Relaxed structures from a DFT study of these cases:
- the reaction O-H* + hexyne → O-(hexyne·H)* (hexyne = 3-hexyne) on amorphous TiO2 with 4.1 OH per nm²
- 3-hexyne adsorbed on amorphous TiO2 with 4.1 OH per nm²

They can include metastable forms and reference structures, such as a clean host or a free molecule. Learned potentials proposed many of the starting structures, and made any amorphous part.

A slab (C6H16O75Ti36), relaxed in r2SCAN+rVV10 with the first 47 atoms held:
133
Lattice="13 0 0 -6.5 11.2583 0 0 0 35" pbc="T T F"
O 7.145 3.862 6
O -3.152 5.491 6.403
O 4.19 3.112 6.476
O 3.922 0.177 6.751
Ti 8.773 4.061 6.781
O -2.293 8.465 6.923
O 9.6 2.466 7.042
Ti 5.65 3.967 7.07
Ti -2.344 6.75 7.476
Ti 3.905 1.723 7.724
O 5.365 5.664 7.66
Ti -2.189 10.043 7.885
O -0.652 6.258 7.987
Ti 9.406 1.253 8.396
O 8.118 4.448 8.43
O 4.618 8.38 8.356
O 4.009 11.092 8.418
O 5.609 2.754 8.466
O 7.615 0.843 8.588
O 2.293 1.978 8.579
O -0.467 9.516 8.633
O -3.709 9.711 8.83
Ti 5.281 6.845 9.042
O 4.681 0.531 9.054
O -3.212 6.684 9.059
O 7.301 7.459 9.077
O 1.489 4.777 9.332
O 6.505 10.214 9.358
Ti 4.756 9.804 9.48
Ti 6.247 1.338 9.596
Ti 8.244 5.801 9.605
Ti 0.102 5.889 9.558
Ti -5.104 9.102 9.731
O 9.808 2.031 9.946
O 3.756 6.204 9.909
Ti 1.299 1.832 10.098
Ti 0.307 9.35 10.187
O 2.165 9.78 10.227
O -0.526 1.768 10.281
O 6.402 5.481 10.282
O 0.693 7.411 10.531
Ti 2.87 4.807 10.566
O -1.097 5.112 10.661
O 4.293 3.589 10.766
O 5.373 8.192 10.752
O -0.17 11.157 10.923
O 1.778 0.325 10.963
O 6.78 2.565 11.078
Ti 10.989 1.423 11.199
O 8.904 5.036 11.153
O -1.394 8.986 11.244
O 1.805 3.084 11.338
O 4.381 10.726 11.269
Ti 5.808 4.259 11.445
O -4.387 8.776 11.438
Ti -2.451 4.95 11.838
Ti 2.667 10.119 11.958
O 1.96 5.514 12.104
O 8.77 0.717 12.169
O 10.706 3.053 12.151
Ti 1.502 7.294 12.303
Ti -2.816 8.579 12.33
O 4.684 5.588 12.364
Ti 5.071 7.508 12.362
O 3.12 8.137 12.365
O 0.927 9.361 12.429
O -2.444 6.762 12.524
Ti -0.752 10.437 12.607
Ti 2.143 0.082 12.728
Ti 7.461 1.842 12.686
O -2.694 10.636 12.717
O 6.794 6.992 12.981
O 11.902 1.174 13.101
Ti 1.87 3.405 13.207
O 6.339 3.901 13.318
O 5.455 8.997 13.449
O 6.259 0.739 13.471
O 2.156 1.652 13.571
O -5.586 10.352 13.645
O -2.212 4.75 13.795
Ti -1.455 2.996 13.886
O 0.494 6.918 13.852
O -1.213 9.104 13.878
O 0.263 3.664 13.959
H 0.263 5.986 13.996
Ti 7.323 8.368 14.001
Ti 5.407 10.802 13.956
O 8.379 2.603 14.137
O -3.783 8.17 14.062
O 3.474 10.489 14.055
O 3.254 4.026 14.222
Ti 4.779 4.957 14.19
Ti -2.921 6.438 14.431
O 4.366 6.691 14.66
O 8.532 5.615 15.02
H 7.051 0.377 15.059
Ti 7.493 4.16 15.058
H 4.251 0.516 15.287
Ti -0.458 8.353 15.324
O 10.782 2.41 15.386
O 1.329 8.883 15.454
O 7.844 0.355 15.623
O -1.643 6.876 15.564
O 5.874 4.66 15.683
O 6.71 8.093 15.668
Ti 2.67 10.043 15.663
O 5.825 11.128 15.69
Ti 9.057 1.871 15.81
H 4.149 2.165 15.914
H 1.918 1.123 16.01
Ti 5.003 7.572 16.139
H 6.519 10.62 16.142
C 4.069 1.112 16.183
O 3.942 8.984 16.448
O 8.175 3.212 16.544
C 2.672 0.825 16.745
O -1.069 9.363 16.674
O 9.83 0.342 16.824
H 10.802 0.308 16.859
H 4.843 0.871 16.913
H -1.998 9.591 16.86
H -4.206 7.467 17.072
C -4.023 10.684 17.105
C -4.154 9.528 17.44
H 5.398 5.66 17.501
H 2.496 1.442 17.633
O 5.031 6.548 17.619
C -4.274 8.157 17.919
H 7.72 8.015 18.326
H -2.218 7.878 18.563
C -3.224 7.799 18.975
H -3.378 6.775 19.315
H -3.295 8.465 19.835

A slab (C6H16O75Ti36), relaxed in r2SCAN+rVV10 with the first 47 atoms held:
133
Lattice="13 0 0 -6.5 11.2583 0 0 0 35" pbc="T T F"
O 7.145 3.862 6
O -3.152 5.491 6.403
O 4.19 3.112 6.476
O 3.922 0.177 6.751
Ti 8.773 4.061 6.781
O -2.293 8.465 6.923
O 9.6 2.466 7.042
Ti 5.65 3.967 7.07
Ti -2.344 6.75 7.476
Ti 3.905 1.723 7.724
O 5.365 5.664 7.66
Ti -2.189 10.043 7.885
O -0.652 6.258 7.987
Ti 9.406 1.253 8.396
O 8.118 4.448 8.43
O 4.618 8.38 8.356
O 4.009 11.092 8.418
O 5.609 2.754 8.466
O 7.615 0.843 8.588
O 2.293 1.978 8.579
O -0.467 9.516 8.633
O -3.709 9.711 8.83
Ti 5.281 6.845 9.042
O 4.681 0.531 9.054
O -3.212 6.684 9.059
O 7.301 7.459 9.077
O 1.489 4.777 9.332
O 6.505 10.214 9.358
Ti 4.756 9.804 9.48
Ti 6.247 1.338 9.596
Ti 8.244 5.801 9.605
Ti 0.102 5.889 9.558
Ti -5.104 9.102 9.731
O 9.808 2.031 9.946
O 3.756 6.204 9.909
Ti 1.299 1.832 10.098
Ti 0.307 9.35 10.187
O 2.165 9.78 10.227
O -0.526 1.768 10.281
O 6.402 5.481 10.282
O 0.693 7.411 10.531
Ti 2.87 4.807 10.566
O -1.097 5.112 10.661
O 4.293 3.589 10.766
O 5.373 8.192 10.752
O -0.17 11.157 10.923
O 1.778 0.325 10.963
O 6.781 2.566 11.077
Ti 10.988 1.424 11.199
O 8.905 5.038 11.155
O -1.394 8.988 11.25
O 1.806 3.084 11.338
O 4.381 10.726 11.269
Ti 5.809 4.257 11.444
O -4.387 8.775 11.438
Ti -2.451 4.952 11.839
Ti 2.667 10.123 11.958
O 1.961 5.514 12.104
O 8.77 0.719 12.169
O 10.706 3.054 12.151
Ti 1.504 7.295 12.302
Ti -2.82 8.58 12.333
O 4.686 5.59 12.361
Ti 5.07 7.509 12.363
O 3.121 8.138 12.364
O 0.928 9.361 12.429
O -2.443 6.764 12.528
Ti -0.752 10.434 12.607
Ti 2.142 0.081 12.729
Ti 7.459 1.844 12.687
O -2.696 10.633 12.722
O 6.794 6.992 12.987
O 11.903 1.175 13.101
Ti 1.869 3.404 13.207
O 6.338 3.899 13.317
O 6.257 0.741 13.468
O 5.457 8.996 13.452
O 2.154 1.651 13.571
O -5.585 10.35 13.648
O -2.215 4.749 13.796
O 0.495 6.915 13.849
Ti -1.457 2.997 13.886
O -1.209 9.112 13.891
O 0.262 3.665 13.958
H 0.258 5.985 13.988
Ti 7.32 8.366 14.009
O 3.477 10.489 14.05
Ti 5.408 10.803 13.954
O 8.379 2.604 14.137
O -3.785 8.17 14.063
O 3.254 4.027 14.22
Ti 4.778 4.959 14.186
Ti -2.92 6.439 14.434
O 4.361 6.695 14.652
O 8.532 5.614 15.022
H 7.053 0.373 15.054
Ti 7.492 4.161 15.058
H 4.272 0.526 15.28
Ti -0.445 8.348 15.324
O 10.78 2.41 15.386
O 1.346 8.875 15.44
O 7.845 0.351 15.619
O -1.638 6.875 15.561
O 5.873 4.667 15.68
O 6.706 8.088 15.678
Ti 2.675 10.043 15.659
O 5.819 11.128 15.691
Ti 9.056 1.871 15.81
H 4.125 2.175 15.896
H 1.918 1.075 15.985
Ti 4.994 7.565 16.138
H 6.482 10.586 16.149
C 4.069 1.122 16.171
O 3.948 8.987 16.449
O 8.17 3.211 16.543
C 2.676 0.801 16.726
O -1.029 9.35 16.689
O 9.827 0.344 16.825
H 10.799 0.312 16.86
H 4.844 0.904 16.908
H -1.954 9.604 16.867
H 8.581 7.468 17.056
C -3.972 10.656 17.087
C -4.025 9.49 17.409
H 5.358 5.643 17.496
H 2.478 1.415 17.61
O 4.985 6.53 17.61
C -4.073 8.11 17.871
H -3.056 7.786 18.114
H 6.986 8.213 18.844
C 8.011 7.928 19.085
H 8.005 6.883 19.395
H -4.651 8.539 19.922

A slab (C6H16O75Ti36), relaxed in r2SCAN+rVV10 with the first 47 atoms held:
133
Lattice="13 0 0 -6.5 11.2583 0 0 0 35" pbc="T T F"
O 7.145 3.862 6
O -3.152 5.491 6.403
O 4.19 3.112 6.476
O 3.922 0.177 6.751
Ti 8.773 4.061 6.781
O -2.293 8.465 6.923
O 9.6 2.466 7.042
Ti 5.65 3.967 7.07
Ti -2.344 6.75 7.476
Ti 3.905 1.723 7.724
O 5.365 5.664 7.66
Ti -2.189 10.043 7.885
O -0.652 6.258 7.987
Ti 9.406 1.253 8.396
O 8.118 4.448 8.43
O 4.618 8.38 8.356
O 4.009 11.092 8.418
O 5.609 2.754 8.466
O 7.615 0.843 8.588
O 2.293 1.978 8.579
O -0.467 9.516 8.633
O -3.709 9.711 8.83
Ti 5.281 6.845 9.042
O 4.681 0.531 9.054
O -3.212 6.684 9.059
O 7.301 7.459 9.077
O 1.489 4.777 9.332
O 6.505 10.214 9.358
Ti 4.756 9.804 9.48
Ti 6.247 1.338 9.596
Ti 8.244 5.801 9.605
Ti 0.102 5.889 9.558
Ti -5.104 9.102 9.731
O 9.808 2.031 9.946
O 3.756 6.204 9.909
Ti 1.299 1.832 10.098
Ti 0.307 9.35 10.187
O 2.165 9.78 10.227
O -0.526 1.768 10.281
O 6.402 5.481 10.282
O 0.693 7.411 10.531
Ti 2.87 4.807 10.566
O -1.097 5.112 10.661
O 4.293 3.589 10.766
O 5.373 8.192 10.752
O -0.17 11.157 10.923
O 1.778 0.325 10.963
O 6.78 2.567 11.077
Ti 10.99 1.424 11.198
O 8.904 5.04 11.156
O 1.804 3.088 11.334
O -1.386 8.983 11.262
O 4.381 10.727 11.269
Ti 5.808 4.259 11.445
O -4.387 8.761 11.432
Ti -2.452 4.952 11.839
Ti 2.665 10.127 11.959
O 10.707 3.054 12.149
O 1.962 5.513 12.106
O 8.761 0.717 12.172
Ti 1.506 7.297 12.3
Ti -2.826 8.577 12.329
O 4.687 5.589 12.367
Ti 5.073 7.508 12.363
O 3.123 8.135 12.364
O 0.93 9.357 12.43
O -2.436 6.763 12.531
Ti -0.752 10.429 12.616
Ti 2.143 0.088 12.728
Ti 7.45 1.845 12.69
O -2.699 10.625 12.712
O 6.797 6.991 12.988
O 11.909 1.177 13.098
Ti 1.867 3.417 13.203
O 6.341 3.895 13.317
O 6.245 0.746 13.474
O 5.46 8.995 13.451
O 2.147 1.662 13.558
O -5.581 10.348 13.64
O -2.228 4.745 13.796
O 0.491 6.902 13.848
Ti -1.458 2.999 13.885
O -1.195 9.14 13.927
Ti 5.416 10.805 13.948
O 0.257 3.68 13.951
H 0.245 5.97 13.97
Ti 7.323 8.365 14.008
O 3.486 10.492 14.043
O 8.378 2.601 14.138
O -3.78 8.175 14.056
O 3.257 4.021 14.222
Ti 4.78 4.953 14.192
Ti -2.925 6.439 14.434
O 4.367 6.688 14.666
H 7.066 0.365 15.035
O 8.527 5.62 15.031
Ti 7.496 4.159 15.061
Ti -0.406 8.314 15.318
H -2.919 11.216 15.277
O 10.782 2.405 15.383
O 1.38 8.862 15.401
O 7.851 0.341 15.611
O -1.637 6.865 15.554
O 5.876 4.656 15.684
O 6.711 8.095 15.678
Ti 2.689 10.04 15.652
O 5.824 11.126 15.686
Ti 9.058 1.866 15.809
H 2.235 0.824 15.99
Ti 5.005 7.564 16.146
H 6.448 10.545 16.147
C 3.13 0.245 16.235
H 4.351 2.017 16.419
O 8.175 3.207 16.545
O 3.962 8.989 16.451
O 9.828 0.344 16.828
O -0.929 9.238 16.764
H 10.799 0.319 16.87
C -3.758 10.288 16.936
C 4.12 1.125 17.005
H -1.863 9.326 17.038
H 5.047 0.584 17.201
H 8.303 7.28 17.418
H 5.382 5.649 17.517
C -4.046 9.254 17.497
O 5.032 6.544 17.629
H 3.697 1.439 17.959
H -2.33 7.205 18.244
C -4.35 7.998 18.167
C -3.15 7.424 18.928
H 7.809 8.15 18.85
H -3.436 6.499 19.428
H -2.79 8.127 19.679

A slab (C6H16O75Ti36), relaxed in r2SCAN+rVV10 with the first 47 atoms held:
133
Lattice="13 0 0 -6.5 11.2583 0 0 0 35" pbc="T T F"
O 7.145 3.862 6
O -3.152 5.491 6.403
O 4.19 3.112 6.476
O 3.922 0.177 6.751
Ti 8.773 4.061 6.781
O -2.293 8.465 6.923
O 9.6 2.466 7.042
Ti 5.65 3.967 7.07
Ti -2.344 6.75 7.476
Ti 3.905 1.723 7.724
O 5.365 5.664 7.66
Ti -2.189 10.043 7.885
O -0.652 6.258 7.987
Ti 9.406 1.253 8.396
O 8.118 4.448 8.43
O 4.618 8.38 8.356
O 4.009 11.092 8.418
O 5.609 2.754 8.466
O 7.615 0.843 8.588
O 2.293 1.978 8.579
O -0.467 9.516 8.633
O -3.709 9.711 8.83
Ti 5.281 6.845 9.042
O 4.681 0.531 9.054
O -3.212 6.684 9.059
O 7.301 7.459 9.077
O 1.489 4.777 9.332
O 6.505 10.214 9.358
Ti 4.756 9.804 9.48
Ti 6.247 1.338 9.596
Ti 8.244 5.801 9.605
Ti 0.102 5.889 9.558
Ti -5.104 9.102 9.731
O 9.808 2.031 9.946
O 3.756 6.204 9.909
Ti 1.299 1.832 10.098
Ti 0.307 9.35 10.187
O 2.165 9.78 10.227
O -0.526 1.768 10.281
O 6.402 5.481 10.282
O 0.693 7.411 10.531
Ti 2.87 4.807 10.566
O -1.097 5.112 10.661
O 4.293 3.589 10.766
O 5.373 8.192 10.752
O -0.17 11.157 10.923
O 1.778 0.325 10.963
O 6.78 2.564 11.078
Ti 10.99 1.423 11.198
O 8.902 5.036 11.153
O 1.804 3.091 11.328
O -1.389 8.985 11.254
O 4.38 10.725 11.27
Ti 5.809 4.258 11.445
O -4.385 8.776 11.437
Ti -2.453 4.949 11.836
Ti 2.666 10.124 11.958
O 10.706 3.052 12.148
O 1.963 5.511 12.11
O 8.761 0.715 12.174
Ti 1.507 7.298 12.302
Ti -2.82 8.58 12.331
O 4.691 5.588 12.37
Ti 5.079 7.508 12.366
O 3.123 8.137 12.367
O 0.929 9.358 12.431
O -2.444 6.763 12.524
Ti -0.751 10.433 12.612
Ti 2.14 0.082 12.725
Ti 7.451 1.843 12.691
O -2.695 10.634 12.716
O 6.803 6.996 12.978
O 11.902 1.174 13.098
Ti 1.865 3.424 13.197
O 6.34 3.887 13.317
O 6.249 0.741 13.48
O 2.132 1.663 13.539
O 5.458 8.99 13.465
O -5.586 10.352 13.65
O -2.22 4.746 13.789
Ti -1.454 2.996 13.883
O 0.502 6.92 13.855
O -1.205 9.12 13.903
O 0.259 3.68 13.951
H 0.26 5.989 13.991
Ti 7.327 8.366 14.009
Ti 5.414 10.805 13.961
O 8.38 2.596 14.14
O -3.777 8.175 14.063
O 3.484 10.492 14.06
O 3.258 4.011 14.224
Ti 4.78 4.947 14.194
Ti -2.922 6.435 14.427
O 4.37 6.682 14.667
O 8.527 5.61 15.004
H 7.063 0.375 15.054
Ti 7.496 4.154 15.057
H 3.785 0.126 15.286
Ti -0.444 8.332 15.328
O 10.784 2.416 15.385
O -1.63 6.854 15.546
O 1.334 8.885 15.46
O 7.85 0.352 15.627
O 5.877 4.652 15.684
O 6.73 8.073 15.678
Ti 2.679 10.041 15.667
O 5.842 11.15 15.687
Ti 9.064 1.87 15.813
H 2.595 1.263 15.879
Ti 5.015 7.57 16.137
H 6.633 10.78 16.114
C 3.348 0.54 16.203
H 4.869 2.061 16.398
O 3.954 8.985 16.445
O 8.18 3.21 16.545
O -1.061 9.278 16.728
O 9.84 0.34 16.824
H 10.812 0.306 16.862
C -3.803 10.726 16.942
C 4.442 1.258 17.002
H -1.995 9.392 16.975
H 8.571 7.102 17.16
H 5.238 0.567 17.28
H 5.409 5.665 17.509
O 5.043 6.554 17.623
C -4.303 9.846 17.608
H 4.032 1.699 17.911
C -4.211 7.421 18.179
H -3.129 7.454 18.31
H 7.074 8.724 18.314
C -4.842 8.789 18.452
H 8.38 6.677 18.863
H -4.686 9.071 19.498

A slab (C6H16O75Ti36), relaxed in r2SCAN+rVV10 with the first 47 atoms held:
133
Lattice="13 0 0 -6.5 11.2583 0 0 0 35" pbc="T T F"
O 7.145 3.862 6
O -3.152 5.491 6.403
O 4.19 3.112 6.476
O 3.922 0.177 6.751
Ti 8.773 4.061 6.781
O -2.293 8.465 6.923
O 9.6 2.466 7.042
Ti 5.65 3.967 7.07
Ti -2.344 6.75 7.476
Ti 3.905 1.723 7.724
O 5.365 5.664 7.66
Ti -2.189 10.043 7.885
O -0.652 6.258 7.987
Ti 9.406 1.253 8.396
O 8.118 4.448 8.43
O 4.618 8.38 8.356
O 4.009 11.092 8.418
O 5.609 2.754 8.466
O 7.615 0.843 8.588
O 2.293 1.978 8.579
O -0.467 9.516 8.633
O -3.709 9.711 8.83
Ti 5.281 6.845 9.042
O 4.681 0.531 9.054
O -3.212 6.684 9.059
O 7.301 7.459 9.077
O 1.489 4.777 9.332
O 6.505 10.214 9.358
Ti 4.756 9.804 9.48
Ti 6.247 1.338 9.596
Ti 8.244 5.801 9.605
Ti 0.102 5.889 9.558
Ti -5.104 9.102 9.731
O 9.808 2.031 9.946
O 3.756 6.204 9.909
Ti 1.299 1.832 10.098
Ti 0.307 9.35 10.187
O 2.165 9.78 10.227
O -0.526 1.768 10.281
O 6.402 5.481 10.282
O 0.693 7.411 10.531
Ti 2.87 4.807 10.566
O -1.097 5.112 10.661
O 4.293 3.589 10.766
O 5.373 8.192 10.752
O -0.17 11.157 10.923
O 1.778 0.325 10.963
O 6.781 2.564 11.078
Ti 10.989 1.421 11.199
O 8.904 5.034 11.152
O -1.394 8.988 11.246
O 1.804 3.086 11.335
O 4.381 10.724 11.27
Ti 5.809 4.257 11.444
O -4.386 8.781 11.439
Ti -2.452 4.947 11.837
Ti 2.667 10.119 11.957
O 1.962 5.514 12.105
O 8.769 0.715 12.171
O 10.707 3.051 12.15
Ti 1.504 7.296 12.304
Ti -2.816 8.58 12.33
O 4.691 5.59 12.364
Ti 5.075 7.509 12.364
O 3.122 8.139 12.367
O 0.929 9.361 12.43
O -2.445 6.762 12.521
Ti -0.753 10.435 12.611
Ti 2.139 0.076 12.726
Ti 7.459 1.84 12.687
O -2.695 10.635 12.72
O 6.8 6.996 12.979
O 11.903 1.171 13.101
Ti 1.872 3.403 13.204
O 6.341 3.895 13.316
O 6.256 0.739 13.477
O 5.455 8.992 13.463
O 2.156 1.649 13.56
O -5.587 10.35 13.654
O -2.207 4.748 13.79
Ti -1.45 2.994 13.883
O 0.506 6.927 13.859
O -1.211 9.104 13.879
O 0.266 3.664 13.958
H 0.274 5.996 14.005
Ti 7.326 8.366 14.009
Ti 5.408 10.801 13.964
O 8.382 2.598 14.136
O -3.778 8.171 14.063
O 3.476 10.489 14.063
O 3.264 4.02 14.212
Ti 4.785 4.954 14.188
Ti -2.918 6.436 14.425
O 4.368 6.687 14.661
H 7.064 0.382 15.048
O 8.529 5.607 14.989
Ti 7.495 4.154 15.053
Ti -0.468 8.353 15.335
O 10.788 2.413 15.386
H 3.309 0.521 15.469
O 1.31 8.899 15.482
O 7.848 0.361 15.625
O -1.631 6.863 15.554
O 5.878 4.656 15.683
O 6.723 8.077 15.677
Ti 2.669 10.045 15.671
O 5.829 11.135 15.694
Ti 9.066 1.873 15.811
Ti 5.007 7.572 16.134
H 6.588 10.722 16.14
H 1.282 1.758 16.302
H 2.73 2.77 16.37
O 3.942 8.982 16.447
C 3.138 0.653 16.542
O 8.185 3.216 16.542
O -1.124 9.333 16.691
O 9.834 0.341 16.827
C 2.254 1.881 16.783
H 10.806 0.303 16.862
H -2.06 9.439 16.933
H 4.128 0.812 16.984
H 8.561 7.02 17.09
C -3.93 10.7 17.119
H 5.404 5.663 17.497
O 5.035 6.551 17.617
C -4.392 9.747 17.705
H 2.092 2.031 17.85
C -4.197 7.292 18.116
H -3.113 7.364 18.212
H 7.044 8.515 18.364
C -4.873 8.615 18.484
H 8.45 6.495 18.771
H -4.705 8.838 19.543

A slab (C6H16O75Ti36), relaxed in r2SCAN+rVV10 with the first 47 atoms held:
133
Lattice="13 0 0 -6.5 11.2583 0 0 0 35" pbc="T T F"
O 7.145 3.862 6
O -3.152 5.491 6.403
O 4.19 3.112 6.476
O 3.922 0.177 6.751
Ti 8.773 4.061 6.781
O -2.293 8.465 6.923
O 9.6 2.466 7.042
Ti 5.65 3.967 7.07
Ti -2.344 6.75 7.476
Ti 3.905 1.723 7.724
O 5.365 5.664 7.66
Ti -2.189 10.043 7.885
O -0.652 6.258 7.987
Ti 9.406 1.253 8.396
O 8.118 4.448 8.43
O 4.618 8.38 8.356
O 4.009 11.092 8.418
O 5.609 2.754 8.466
O 7.615 0.843 8.588
O 2.293 1.978 8.579
O -0.467 9.516 8.633
O -3.709 9.711 8.83
Ti 5.281 6.845 9.042
O 4.681 0.531 9.054
O -3.212 6.684 9.059
O 7.301 7.459 9.077
O 1.489 4.777 9.332
O 6.505 10.214 9.358
Ti 4.756 9.804 9.48
Ti 6.247 1.338 9.596
Ti 8.244 5.801 9.605
Ti 0.102 5.889 9.558
Ti -5.104 9.102 9.731
O 9.808 2.031 9.946
O 3.756 6.204 9.909
Ti 1.299 1.832 10.098
Ti 0.307 9.35 10.187
O 2.165 9.78 10.227
O -0.526 1.768 10.281
O 6.402 5.481 10.282
O 0.693 7.411 10.531
Ti 2.87 4.807 10.566
O -1.097 5.112 10.661
O 4.293 3.589 10.766
O 5.373 8.192 10.752
O -0.17 11.157 10.923
O 1.778 0.325 10.963
O 6.781 2.566 11.077
Ti 10.989 1.422 11.199
O 8.903 5.034 11.153
O 1.803 3.09 11.331
O -1.389 8.984 11.252
O 4.381 10.725 11.268
Ti 5.808 4.259 11.445
O -4.387 8.777 11.439
Ti -2.452 4.947 11.836
Ti 2.669 10.123 11.958
O 1.961 5.512 12.109
O 8.77 0.717 12.171
O 10.706 3.052 12.15
Ti 1.506 7.298 12.302
Ti -2.818 8.58 12.33
O 4.689 5.591 12.365
Ti 5.078 7.511 12.366
O 3.122 8.138 12.367
O 0.93 9.361 12.432
O -2.446 6.762 12.523
Ti -0.749 10.436 12.609
Ti 2.144 0.082 12.726
Ti 7.46 1.844 12.686
O -2.693 10.631 12.715
O 6.802 6.997 12.977
O 11.9 1.172 13.103
Ti 1.87 3.418 13.199
O 6.336 3.893 13.318
O 6.259 0.741 13.471
O 2.16 1.66 13.546
O 5.46 8.994 13.464
O -5.584 10.358 13.654
O -2.208 4.749 13.789
Ti -1.454 2.993 13.886
O 0.506 6.931 13.859
O -1.206 9.115 13.895
O 0.265 3.662 13.961
H 0.268 6.002 14.004
Ti 7.327 8.37 14.005
Ti 5.414 10.806 13.973
O 8.38 2.603 14.137
O -3.775 8.176 14.066
O 3.477 10.487 14.062
O 3.253 4.026 14.225
Ti 4.779 4.957 14.19
Ti -2.918 6.435 14.426
O 4.367 6.693 14.657
O 8.532 5.608 14.999
H 7.056 0.381 15.053
Ti 7.492 4.158 15.056
H 4.088 0.254 15.284
Ti -0.461 8.348 15.336
O 10.781 2.419 15.387
O -1.628 6.859 15.549
O 1.316 8.893 15.49
O 7.845 0.359 15.623
H 4.254 1.983 15.61
O 5.873 4.664 15.682
O 6.731 8.071 15.672
Ti 2.672 10.046 15.67
O 5.83 11.149 15.695
Ti 9.059 1.874 15.811
H 1.9 1.377 15.912
C 4.023 1.017 16.061
Ti 5.013 7.576 16.13
H 6.595 10.782 16.179
O 3.953 8.99 16.442
O 8.173 3.214 16.543
C 2.618 1.052 16.671
O -1.115 9.321 16.707
O 9.832 0.343 16.825
H 4.774 0.787 16.818
H 10.804 0.308 16.857
H -2.047 9.496 16.897
H 8.747 7.326 17.03
C -4.301 11.027 17.22
H 2.58 1.8 17.47
H 5.401 5.669 17.5
O 5.032 6.557 17.615
C -4.622 9.985 17.745
C -4.109 7.563 18.084
H -3.05 7.754 18.26
H 6.979 8.532 18.318
C -4.964 8.77 18.473
H 8.597 6.69 18.669
H -4.855 8.975 19.543

A slab (C6H16O75Ti36), relaxed in r2SCAN+rVV10 with the first 47 atoms held:
133
Lattice="13 0 0 -6.5 11.2583 0 0 0 35" pbc="T T F"
O 7.145 3.862 6
O -3.152 5.491 6.403
O 4.19 3.112 6.476
O 3.922 0.177 6.751
Ti 8.773 4.061 6.781
O -2.293 8.465 6.923
O 9.6 2.466 7.042
Ti 5.65 3.967 7.07
Ti -2.344 6.75 7.476
Ti 3.905 1.723 7.724
O 5.365 5.664 7.66
Ti -2.189 10.043 7.885
O -0.652 6.258 7.987
Ti 9.406 1.253 8.396
O 8.118 4.448 8.43
O 4.618 8.38 8.356
O 4.009 11.092 8.418
O 5.609 2.754 8.466
O 7.615 0.843 8.588
O 2.293 1.978 8.579
O -0.467 9.516 8.633
O -3.709 9.711 8.83
Ti 5.281 6.845 9.042
O 4.681 0.531 9.054
O -3.212 6.684 9.059
O 7.301 7.459 9.077
O 1.489 4.777 9.332
O 6.505 10.214 9.358
Ti 4.756 9.804 9.48
Ti 6.247 1.338 9.596
Ti 8.244 5.801 9.605
Ti 0.102 5.889 9.558
Ti -5.104 9.102 9.731
O 9.808 2.031 9.946
O 3.756 6.204 9.909
Ti 1.299 1.832 10.098
Ti 0.307 9.35 10.187
O 2.165 9.78 10.227
O -0.526 1.768 10.281
O 6.402 5.481 10.282
O 0.693 7.411 10.531
Ti 2.87 4.807 10.566
O -1.097 5.112 10.661
O 4.293 3.589 10.766
O 5.373 8.192 10.752
O -0.17 11.157 10.923
O 1.778 0.325 10.963
O 6.78 2.565 11.078
Ti 10.989 1.423 11.199
O 8.904 5.036 11.153
O -1.393 8.985 11.246
O 1.806 3.084 11.339
O 4.38 10.726 11.269
Ti 5.809 4.258 11.445
O -4.387 8.774 11.438
Ti -2.452 4.949 11.838
Ti 2.666 10.122 11.958
O 1.96 5.514 12.104
O 8.768 0.719 12.17
O 10.707 3.053 12.151
Ti 1.503 7.294 12.303
Ti -2.816 8.579 12.329
O 4.685 5.588 12.365
Ti 5.071 7.508 12.362
O 3.12 8.137 12.366
O 0.927 9.362 12.43
O -2.443 6.762 12.524
Ti -0.751 10.437 12.608
Ti 2.143 0.083 12.728
Ti 7.459 1.844 12.688
O -2.694 10.635 12.716
O 6.793 6.992 12.982
O 11.902 1.174 13.101
Ti 1.871 3.404 13.208
O 6.341 3.898 13.317
O 5.456 8.998 13.447
O 6.257 0.74 13.472
O 2.157 1.652 13.573
O -5.586 10.353 13.644
O -2.214 4.749 13.795
Ti -1.455 2.996 13.886
O 0.495 6.918 13.852
O -1.212 9.107 13.882
O 0.263 3.665 13.958
H 0.262 5.986 13.994
Ti 7.323 8.369 13.999
Ti 5.407 10.802 13.956
O 8.38 2.603 14.139
O -3.783 8.171 14.06
O 3.475 10.488 14.054
O 3.256 4.026 14.222
Ti 4.781 4.957 14.19
Ti -2.922 6.438 14.429
O 4.367 6.691 14.662
O 8.531 5.617 15.02
H 7.051 0.377 15.061
Ti 7.496 4.16 15.059
H 4.258 0.484 15.29
Ti -0.455 8.35 15.324
O 10.784 2.41 15.387
O 1.331 8.884 15.452
O 7.845 0.355 15.625
O -1.643 6.874 15.562
O 5.875 4.657 15.683
O 6.71 8.097 15.667
Ti 2.671 10.043 15.663
O 5.824 11.127 15.69
Ti 9.059 1.872 15.812
H 4.14 2.138 15.903
H 1.919 1.078 16.003
Ti 5.004 7.572 16.139
H 6.504 10.603 16.145
C 4.068 1.085 16.181
O 3.943 8.984 16.448
O 8.18 3.215 16.545
C 2.673 0.789 16.742
O -1.063 9.351 16.682
O 9.83 0.343 16.826
H 10.802 0.309 16.861
H 4.844 0.857 16.913
H -1.992 9.57 16.877
H -4.206 7.437 17.069
C -4.013 10.649 17.109
C -4.141 9.493 17.447
H 5.403 5.661 17.504
H 2.49 1.41 17.626
O 5.037 6.55 17.62
C -4.267 8.121 17.92
H 7.728 7.982 18.331
H -2.208 7.835 18.556
C -3.214 7.747 18.967
H -3.365 6.715 19.288
H -3.286 8.395 19.841
